Relaxed structures: amorphous W69Zr31

A learned potential made each cell by melting and quenching, and DFT then relaxed it at 0 K.

A cell of the glass, with its volume free (W69Zr31), relaxed in r2SCAN:
100
Lattice="12.2582 0 0 0 12.2582 0 0 0 12.2582" pbc="T T T"
Zr 6.977 1.238 0.134
W 11.813 0.381 0.182
Zr 6.724 10.45 0.529
Zr 0.343 6.204 0.674
Zr 11.615 9.524 0.729
Zr 4.425 0.223 0.766
Zr 4.354 8.403 0.76
W 9.457 11.583 0.761
W 4.564 3.178 0.867
W 9.755 6.907 0.996
W 7.169 7.576 0.977
W 9.221 2.557 1.206
Zr 7.388 4.631 1.426
W 3.062 5.916 1.656
W 1.388 11.836 2.004
Zr 1.27 3.144 2.114
W 10.713 4.643 2.212
Zr 1.687 8.767 2.211
W 9.089 9.453 2.403
W 11.15 1.504 2.503
W 5.486 6.301 2.719
W 4.057 10.472 2.724
W 6.4 11.673 2.856
W 8.738 0.611 3.001
W 6.36 2.187 2.97
W 11.37 7.548 3.011
W 6.425 8.832 3.101
W 3.934 4.048 3.182
W 3.378 1.089 3.252
W 11.779 10.582 3.498
W 1.085 5.65 3.648
Zr 8.477 6.721 3.662
W 3.8 7.949 3.843
W 9.072 3.477 3.886
W 0.733 0.87 4.259
W 11.772 3.399 4.505
W 6.436 4.551 4.468
W 2.389 10.618 4.703
W 2.044 3.195 4.921
Zr 8.248 10.688 4.92
W 5.275 0.187 5.021
W 10.48 8.938 5.031
W 10.779 5.948 5.213
W 5.442 9.851 5.174
W 10.312 0.955 5.256
W 4.688 2.707 5.301
Zr 1.002 8.038 5.306
Zr 3.574 5.65 5.771
W 6.217 6.992 5.838
Zr 7.568 2.072 5.925
W 2.679 0.647 6.061
W 8.248 5.105 6.253
Zr 12.031 11.239 6.324
W 3.682 8.559 6.519
W 10.244 3.402 6.584
W 8.814 7.7 6.583
W 0.264 1.894 7.023
Zr 0.639 4.974 6.965
W 4.242 11.045 7.222
W 7.144 11.901 7.277
W 3.005 2.974 7.424
W 9.491 10.329 7.431
W 5.035 1.279 7.614
Zr 5.817 4.171 7.737
Zr 6.485 9.269 7.797
W 9.785 0.826 7.913
Zr 11.517 8.003 7.856
Zr 1.515 10.05 8.079
W 2.088 7.287 8.165
W 10.065 5.735 8.416
W 4.771 6.926 8.408
W 7.293 6.403 8.568
W 8.61 3.617 8.699
Zr 2.497 0.402 9.012
W 11.191 3.286 9.135
W 3.162 5.029 9.069
W 7.178 1.525 9.174
W 8.894 8.435 9.178
W 3.667 9.285 9.364
W 1.51 3.017 9.565
W 12.134 0.842 9.678
Zr 0.396 5.631 9.991
Zr 11.097 10.478 10.015
Zr 8.135 11.153 10.03
Zr 5.216 11.646 9.992
Zr 4.531 2.621 10.292
W 0.909 8.443 10.598
Zr 6.182 8.468 10.582
Zr 9.602 1.51 10.83
W 10.783 7.442 10.789
W 7.373 3.636 10.959
W 8.238 6.352 11.021
W 2.979 6.964 10.953
Zr 5.299 5.601 11.412
W 10.028 4.599 11.48
Zr 2.152 10.641 11.635
W 2.475 4.332 11.804
W 8.964 9.078 11.809
W 12.036 3.12 11.862
Zr 2.139 1.463 12.023

A cell of the glass, with its volume free (W69Zr31), relaxed in r2SCAN:
100
Lattice="12.2521 0 0 0 12.2521 0 0 0 12.2521" pbc="T T T"
W 12.087 2.453 0.333
W 6.9 8.422 0.424
W 2.581 3.218 0.546
Zr 9.294 6.519 0.484
Zr 0.266 5.441 0.622
Zr 4.988 10.9 0.695
W 9.269 1.279 1.031
Zr 11.569 9.107 1.045
Zr 9.829 4.016 1.214
W 4.214 8.058 1.372
Zr 8.178 10.841 1.467
W 6.627 1.092 1.564
W 5.202 3.47 1.601
Zr 1.65 10.791 1.715
W 11.048 11.884 1.964
W 3.84 0.847 2.163
W 1.204 1.346 2.193
W 3.539 5.442 2.161
Zr 6.773 6.117 2.337
W 7.718 3.191 2.819
Zr 1.609 7.328 2.844
Zr 9.184 8.263 2.85
W 0.825 4.113 2.928
W 6.152 9.091 2.924
W 11.229 6.021 2.993
Zr 10.828 2.274 3.461
W 3.358 3.012 3.457
W 5.802 11.673 3.52
Zr 3.217 9.92 3.699
W 4.44 7.25 4.025
Zr 8.411 0.663 4.14
W 5.758 2.004 4.124
W 10.312 10.75 4.23
Zr 0.648 11.894 4.427
Zr 9.075 5.291 4.531
W 0.164 9.089 4.632
Zr 5.741 4.738 4.669
W 7.785 10.17 4.745
W 1.272 2.433 4.884
W 7.082 7.49 4.91
W 3.491 0.337 5.003
Zr 2.571 5.121 5.265
W 12.245 6.563 5.31
W 11.651 3.953 5.689
Zr 9.854 8.142 5.842
Zr 5.122 9.898 5.781
Zr 2.588 7.922 6.119
W 6.232 0.538 6.243
W 10.694 0.794 6.167
W 9.188 3.066 6.166
W 3.828 2.437 6.416
W 2.155 10.487 6.613
W 9.028 11.025 6.847
W 6.54 3.342 6.874
W 11.75 10.568 6.897
Zr 5.2 6.769 7.004
Zr 1.213 0.931 7.19
W 7.928 6.217 7.255
W 7.314 8.853 7.374
W 0.104 8.13 7.527
W 1.297 3.639 7.675
W 3.958 12.158 7.665
Zr 10.688 5.62 7.757
W 3.847 4.311 8.124
W 10.985 2.664 8.221
Zr 8.448 1.094 8.316
W 1.567 6.138 8.296
W 6.551 11.346 8.314
W 4.77 9.279 8.513
Zr 9.627 8.687 8.744
W 8.549 3.72 8.904
W 11.098 12.222 8.91
Zr 5.715 1.937 9.061
W 2.295 8.999 9.146
W 6.244 4.949 9.217
W 1.613 11.627 9.386
W 3.038 1.979 9.52
W 3.973 6.585 9.488
W 6.773 7.601 9.654
W 0.536 1.965 10.016
W 8.79 5.964 10.073
Zr 11.924 9.711 10.154
W 4.421 11.507 10.193
W 1.546 4.426 10.405
Zr 11.702 6.875 10.436
W 10.765 4.221 10.62
W 7.032 10.079 10.563
W 9.978 1.744 10.792
W 4.304 4 10.902
W 4.551 8.721 11.045
W 9.614 11.346 11.089
W 7.17 0.311 11.255
W 9.328 8.833 11.572
W 2.195 9.968 11.555
Zr 7.308 3.264 11.657
Zr 2.437 6.842 11.739
W 4.761 1.468 11.807
W 12.071 12.087 11.82
W 2.334 0.511 11.894
Zr 5.691 6.068 11.937

A cell of the glass, with its volume free (W69Zr31), relaxed in r2SCAN:
100
Lattice="12.2862 0 0 0 12.2862 0 0 0 12.2862" pbc="T T T"
W 5.615 8.172 0.072
W 1.482 3.242 0.154
W 5.158 0.745 0.253
Zr 9.907 7.281 0.313
W 0.7 5.789 0.436
Zr 8.589 0.852 0.738
W 3.58 10.119 0.891
Zr 6.408 3.393 1.066
Zr 3.779 5.176 1.208
W 0.497 8.381 1.172
W 6.164 10.833 1.172
Zr 10.912 3.261 1.314
W 6.851 6.254 1.315
W 1.016 11.013 1.409
W 1.064 1.29 1.937
W 3.671 2.446 2.025
W 7.631 8.659 2.135
W 10.969 12.267 2.059
W 4.727 7.725 2.441
W 3.534 12.215 2.532
W 2.107 6.687 2.635
W 11.511 6.249 2.678
W 1.011 3.919 2.785
W 8.571 4.114 2.824
Zr 10.632 9.219 2.835
W 8.478 11.141 2.8
Zr 6.434 0.933 2.99
W 8.959 6.655 3.4
W 2.97 9.519 3.352
W 9.236 1.62 3.559
Zr 6.044 4.896 3.907
Zr 5.757 10.333 3.855
Zr 0.829 11.34 3.997
W 11.796 1.721 4.098
W 0.811 8.279 4.132
W 6.581 7.586 4.332
W 2.185 1.703 4.411
W 10.644 4.227 4.358
Zr 3.129 4.345 4.499
W 4.921 2.109 4.821
W 10.435 11.697 4.794
W 0.775 5.649 4.974
Zr 8.655 9.295 5.099
W 3.584 11.837 5.203
Zr 3.644 7.143 5.309
W 10.843 7.138 5.275
W 7.603 2.577 5.403
Zr 7.919 12.091 5.669
W 0.708 3.162 6.03
W 2.367 9.682 6.022
Zr 8.434 5.159 6.11
W 11.732 9.684 6.074
W 10.168 1.945 6.328
W 4.968 4.696 6.637
Zr 5.327 9.48 6.634
Zr 0.66 0.115 6.776
W 5.612 0.339 6.807
W 1.135 7.419 6.803
W 6.243 6.881 6.878
Zr 3.3 2.116 7.05
Zr 11.381 4.94 7.378
W 2.239 4.996 7.437
W 10.024 11.37 7.518
Zr 8.693 7.831 7.555
W 6.393 2.842 7.692
W 3.706 11.219 7.867
W 11.351 8.219 8.198
W 8.127 1.025 8.387
W 11.147 1.511 8.715
W 9.071 3.573 8.665
Zr 7.176 10.624 8.677
Zr 4.169 7.077 8.796
Zr 1.793 9.287 8.843
W 6.949 5.235 8.866
W 4.379 3.979 9.117
W 0.881 6.399 9.315
W 11.766 10.854 9.417
W 1.872 12.229 9.44
Zr 1.643 2.674 9.474
W 9.747 6.227 9.503
Zr 4.681 0.997 9.556
W 9.654 9.146 9.979
Zr 7.278 7.623 10.279
W 9.538 11.811 10.314
W 6.696 2.758 10.505
Zr 11.537 4.289 10.585
Zr 4.482 10.344 10.601
W 9.292 2.126 10.735
W 2.546 5.054 10.706
W 12.085 8.18 10.856
W 7.08 12.264 10.985
W 5.523 5.431 11.204
W 1.355 10.37 11.36
Zr 11.97 0.894 11.517
W 4.05 3.015 11.611
Zr 8.48 4.761 11.599
Zr 2.817 7.695 11.657
W 2.582 0.61 11.951
W 8.212 9.945 12.012
W 10.868 10.354 12.277

A cell of the glass, with its volume free (W69Zr31), relaxed in r2SCAN:
100
Lattice="12.2611 0 0 0 12.2611 0 0 0 12.2611" pbc="T T T"
W 6.149 0.226 0.018
W 6.077 4.235 0.081
W 1.916 2.28 0.196
W 3.361 0.064 0.341
W 0.325 12.127 0.332
W 9.83 9.716 0.503
Zr 3.118 5.082 0.71
W 4.894 9.975 0.738
W 7.611 8.302 0.797
W 5.352 6.974 1.046
W 11.325 2.101 1.078
W 4.8 2.201 1.133
W 7.892 5.544 1.382
W 2.771 8.15 1.645
Zr 8.123 2.264 1.864
Zr 7.49 11.024 1.935
W 10.345 4.417 2.028
W 11.931 9.289 2.031
W 10.513 11.927 2.045
W 2.196 10.595 2.192
W 0.805 3.822 2.444
Zr 0.343 6.518 2.415
W 5.591 4.688 2.744
Zr 1.594 0.977 2.812
W 9.687 6.995 2.771
Zr 4.818 12.072 2.948
W 3.477 3.197 3.104
W 4.598 9.219 3.342
W 9.353 9.494 3.335
W 6.799 7.426 3.449
W 11.217 1.894 3.782
W 8.052 4.986 3.921
Zr 3.678 6.493 3.885
W 1.354 8.708 4.045
W 11.804 11.123 4.113
W 8.947 12.213 4.058
Zr 6.159 2.398 4.232
W 10.767 5.139 4.493
W 7.099 9.972 4.715
W 2.459 11.071 4.7
W 11.184 8.149 4.838
W 1.434 3.187 4.853
Zr 8.864 2.57 5.083
W 1.051 5.845 5.088
Zr 3.885 1.168 5.477
W 3.89 4.026 5.655
W 6.129 5.45 5.707
W 0.89 0.808 5.774
Zr 8.578 7.439 5.863
W 5.621 8.033 5.935
W 9.588 10.235 6.012
W 4.97 10.647 5.998
W 2.961 8.833 6.06
W 10.477 0.513 6.2
Zr 7.442 0.1 6.461
Zr 11.371 3.238 6.557
W 8.593 4.677 6.678
Zr 0.132 10.466 6.763
W 11.048 6.12 6.881
W 3.672 6.484 6.996
W 0.944 7.541 7.008
W 2.619 11.444 7.346
Zr 6.177 2.525 7.446
Zr 1.429 4.634 7.523
W 2.811 2.058 7.801
W 10.493 8.629 7.949
Zr 7.183 9.725 8.04
W 0.108 1.272 8.244
W 4.235 4.323 8.198
W 4.812 12.211 8.212
W 6.604 6.823 8.344
Zr 9.235 2.213 8.614
Zr 4.281 8.764 8.556
Zr 9.75 11.454 8.691
Zr 9.286 5.79 9.056
Zr 1.456 9.219 9.144
W 11.598 4.06 9.408
W 6.871 4.315 9.363
W 11.854 6.854 9.43
W 7.039 0.239 9.457
W 2.028 6.249 9.669
Zr 1.953 0.116 10.049
W 1.829 3.3 9.99
W 8.82 8.432 10.084
Zr 4.453 2.085 10.358
Zr 4.64 5.888 10.38
W 4.709 10.897 10.492
Zr 11.448 10.228 10.633
W 11.813 1.761 10.744
W 6.017 8.466 10.754
W 7.088 2.269 10.991
W 7.397 6.247 11.13
W 7.583 10.476 11.208
W 3.398 8.057 11.289
Zr 9.381 3.734 11.547
Zr 9.318 0.443 11.736
Zr 0.668 7.742 11.895
W 2.008 10.147 11.904
Zr 0.154 4.608 12.003
Zr 10.155 6.797 12.097

A cell of the glass, with its volume free (W69Zr31), relaxed in r2SCAN:
100
Lattice="12.2693 0 0 0 12.2693 0 0 0 12.2693" pbc="T T T"
W 0.541 1.129 0.091
W 8.689 4.345 0.094
W 4.788 3.087 0.278
W 6.642 10.255 0.32
W 4.093 10.744 0.587
W 5.568 0.705 0.844
W 11.486 3.893 0.792
W 7.4 7.418 0.805
Zr 2.297 8.529 0.927
W 8.386 12.091 0.916
Zr 3.667 5.817 1.264
Zr 10.062 6.863 1.323
W 11.443 9.465 1.444
Zr 2.063 3.38 1.48
W 1.324 11.332 1.488
Zr 10.088 1.804 1.788
W 6.466 5.021 1.772
W 5.294 8.582 2.094
W 3.168 0.763 2.265
W 7.314 2.401 2.297
W 9.12 4.613 2.593
Zr 0.482 6.73 2.594
W 0.405 1.514 2.701
Zr 8.288 9.724 2.784
W 6.005 11.754 2.994
Zr 4.598 3.078 3.206
W 3.505 10.419 3.16
W 11.153 11.423 3.156
Zr 12.012 4.167 3.549
W 0.965 9.468 3.483
W 7.579 7.035 3.634
W 8.57 0.39 3.721
W 3.015 7.785 3.659
W 5.011 6.145 3.935
W 10.682 8.727 4.016
W 1.508 12.01 4.297
W 7.003 4.537 4.418
W 10.028 6.29 4.43
W 2.494 5.33 4.472
W 5.469 9.083 4.662
Zr 9.314 3.166 4.812
W 6.553 1.891 4.907
Zr 2.042 2.575 5.14
Zr 4.168 0.175 5.295
Zr 11.387 1.174 5.365
W 0.701 7.493 5.391
W 6.895 11.275 5.422
W 9.604 10.893 5.489
W 8.015 8.711 5.694
W 12.109 10.456 5.904
Zr 2.603 9.881 5.975
W 3.852 7.253 6.241
Zr 4.698 4.009 6.253
W 6.357 6.669 6.276
Zr 11.821 5.177 6.365
W 8.55 0.982 6.498
W 8.743 5.661 6.559
W 10.401 8.44 6.824
W 1.381 0.221 6.976
W 7.257 3.49 7.181
Zr 5.747 0.827 7.516
Zr 5.487 9.596 7.548
Zr 2.377 5.273 7.617
W 0.507 2.586 7.914
Zr 10.109 3.299 7.966
W 0.381 7.755 8.015
W 8.119 10.781 7.978
W 7.924 7.806 8.199
Zr 10.646 12.257 8.223
W 2.854 8.571 8.376
Zr 3.122 2.177 8.456
W 0.403 10.32 8.508
W 3.17 11.415 8.645
W 10.191 6.43 8.677
Zr 5.299 6.578 8.964
W 8.037 1.477 9.081
W 0.272 5.376 9.216
W 9.947 9.343 9.352
W 5.755 3.09 9.545
W 0.811 0.633 9.71
W 8.145 4.373 9.677
Zr 5.823 12.029 10.186
W 7.04 9.148 10.263
W 4.26 9.644 10.374
Zr 2.509 6.997 10.494
W 8.504 11.634 10.577
W 3.826 4.457 10.668
Zr 10.316 2.065 10.814
Zr 1.146 3.315 10.755
W 8.55 6.96 10.771
W 10.7 5.031 10.885
Zr 1.602 10.333 10.94
Zr 11.663 7.906 11.007
Zr 3.191 0.906 11.344
W 6.286 5.178 11.401
Zr 11.111 11.309 11.416
W 7.426 2.141 11.703
W 5.205 7.64 11.809
W 9.196 9.317 12.082
W 0.784 5.718 12.243

A cell of the glass, with its volume free (W69Zr31), relaxed in r2SCAN:
100
Lattice="12.2717 0 0 0 12.2717 0 0 0 12.2717" pbc="T T T"
W 10.375 9.209 0
W 7.639 4.201 0.092
Zr 0.58 7.634 0.082
Zr 7.973 10.585 0.281
Zr 5.179 5.477 0.427
Zr 10.683 0.139 0.511
W 5.489 2.075 0.495
W 2.338 5.044 0.458
W 12.083 5.024 0.971
Zr 7.898 7.562 0.973
W 2.997 2.459 1.248
W 5.159 8.744 1.334
Zr 2.409 9.805 1.367
W 1.133 0.079 1.681
W 8.505 2.318 1.823
W 9.339 4.999 1.925
W 3.269 6.931 2.049
W 10.81 7.353 2.069
W 11.987 9.855 2.131
W 4.03 11.996 2.183
Zr 11.613 2.532 2.348
W 6.587 0.532 2.386
W 6.429 3.623 2.624
W 9.138 0.021 2.711
W 9.454 9.725 2.753
W 6.877 9.867 2.944
W 3.969 4.299 2.953
W 1.461 4.599 3.177
W 1.069 7.406 3.317
Zr 6.092 6.718 3.483
W 1.943 1.919 3.593
W 11.152 5.146 3.715
W 4.528 1.86 3.822
Zr 3.849 9.052 3.985
Zr 11.734 12.256 4.035
W 9.062 7.339 4.091
W 8.181 4.592 4.259
W 2.629 11.759 4.29
W 3.324 6.188 4.715
W 0.902 9.863 4.721
Zr 5.389 11.506 4.847
Zr 9.727 2.327 4.965
Zr 6.842 1.941 5.155
W 11.545 7.748 5.183
Zr 8.341 11.737 5.161
W 10.294 9.976 5.257
W 0.119 2.921 5.37
W 7.267 9.118 5.44
W 5.303 4.444 5.533
W 0.799 5.525 5.59
W 2.739 3.538 5.679
W 10.107 5.419 6.051
W 7.503 6.455 6.146
W 5.049 7.539 6.188
W 1.47 0.753 6.292
W 1.968 7.978 6.303
W 3.985 1.337 6.468
W 7.992 3.842 6.96
Zr 3.031 10.686 7.004
W 9.624 8.042 7.092
Zr 11.105 0.361 7.205
W 6.053 11.051 7.411
W 2.868 5.824 7.53
W 10.545 3.341 7.601
Zr 12.195 9.804 7.637
W 8.831 10.418 7.637
Zr 12.055 6.444 7.949
W 6.099 2.413 8.037
W 0.922 3.402 8.018
Zr 8.391 0.96 8.111
Zr 5.923 5.45 8.203
W 7.051 8.284 8.16
W 3.586 3.406 8.355
W 9.037 5.961 8.58
Zr 4.355 8.358 8.687
Zr 1.563 0.757 9.112
W 1.65 8.192 9.316
Zr 4.751 0.73 9.648
W 8.436 3.73 9.725
W 6.851 10.675 9.734
W 10.713 1.684 9.844
W 11.254 8.325 9.837
W 11.09 4.28 9.914
Zr 9.965 11.238 10.024
W 3.986 5.787 10.114
Zr 1.352 5.341 10.19
W 8.602 8.554 10.295
Zr 3.283 10.371 10.262
W 5.823 3.477 10.447
W 7.155 6.154 10.562
W 3.313 3.061 10.969
W 5.886 8.386 11.13
Zr 7.794 1.224 11.24
Zr 0.457 10.695 11.219
Zr 10.034 6.24 11.508
W 3.267 7.737 11.635
Zr 0.605 2.367 11.713
W 2.778 0.382 11.951
W 10.071 3.154 12.079
Zr 5.339 11.333 12.196
